Relaxed surfaces of HfPt5Bi2 (I4/mmm)

Miller indices refer to the conventional cell with roughly a = 4.0 Å, c = 19.4 Å. A slab's termination, or an adsorbate's site, needn't be the most stable one. Unless it was free, the lattice is the bulk crystal's, which may come from another functional.

A (001) slab (2 Bi, 1 Hf and 5 Pt atoms), relaxed in RPBE:
8
Lattice="3.9449 0 0 0 3.9449 0 0 0 23.3186" pbc="T T F"
Bi 0 0 7.507
Pt 1.972 0 9.57
Pt 0 1.972 9.57
Hf 0 0 11.659
Pt 1.972 1.972 11.659
Pt 1.972 0 13.748
Pt 0 1.972 13.748
Bi 0 0 15.811

A (001) slab with CO added as an adsorbate (4 Bi, 1 C, 2 Hf, 1 O and 10 Pt atoms), relaxed in RPBE with the first 10 atoms held:
18
Lattice="3.9449 3.9449 0 -3.9449 3.9449 0 0 0 23.3186" pbc="T T F"
Bi 0 0 6.257
Bi 0 3.945 6.257
Pt 0 1.972 8.32
Pt -1.972 3.945 8.32
Pt 1.972 3.945 8.32
Pt 0 5.917 8.32
Hf 0 0 10.409
Pt -1.972 1.972 10.409
Pt 1.972 1.972 10.409
Hf 0 3.945 10.409
Pt 0 1.973 12.494
Pt -1.972 3.945 12.494
Pt 1.973 3.946 12.494
Pt 0 5.917 12.494
Bi 0 3.943 14.552
Bi 0 7.888 14.552
O 1.965 2.274 19.115
C -1.98 5.08 19.158

A (001) slab with CO added as an adsorbate (4 Bi, 1 C, 2 Hf, 1 O and 10 Pt atoms), relaxed in RPBE with the first 10 atoms held:
18
Lattice="3.9449 3.9449 0 -3.9449 3.9449 0 0 0 23.3186" pbc="T T F"
Bi 0 0 6.257
Bi 0 3.945 6.257
Pt 0 1.972 8.32
Pt -1.972 3.945 8.32
Pt 1.972 3.945 8.32
Pt 0 5.917 8.32
Hf 0 0 10.409
Pt -1.972 1.972 10.409
Pt 1.972 1.972 10.409
Hf 0 3.945 10.409
Pt -0.125 5.917 12.424
Pt 0.182 1.972 12.561
Pt -1.947 3.767 12.716
Pt 1.998 4.123 12.716
C -1.502 1.972 13.747
Bi 0.009 4.304 14.808
Bi 0.009 7.531 14.808
O -1.572 1.972 15.037
